Relaxed crystal structures

IrB3 (P63/mmc), relaxed in r2SCAN:
{"group": "P6_3/mmc", "cell": {"a": 2.93, "c": 9.179}, "sites": [["Ir", "2a", 0, 0, 0], ["B", "2b", 0, 0, 0.25], ["B", "4f", "1/3", "2/3", 0.1636]]}

Li3Ir (Pnma), relaxed in r2SCAN:
{"group": "Pnma", "cell": {"a": 4.602, "b": 8.879, "c": 5.51}, "sites": [["Li", "4c", 0.0767, 0.25, 0.1497], ["Li", "8d", 0.2312, 0.5039, 0.3969], ["Ir", "4c", 0.09, 0.25, 0.6691]]}
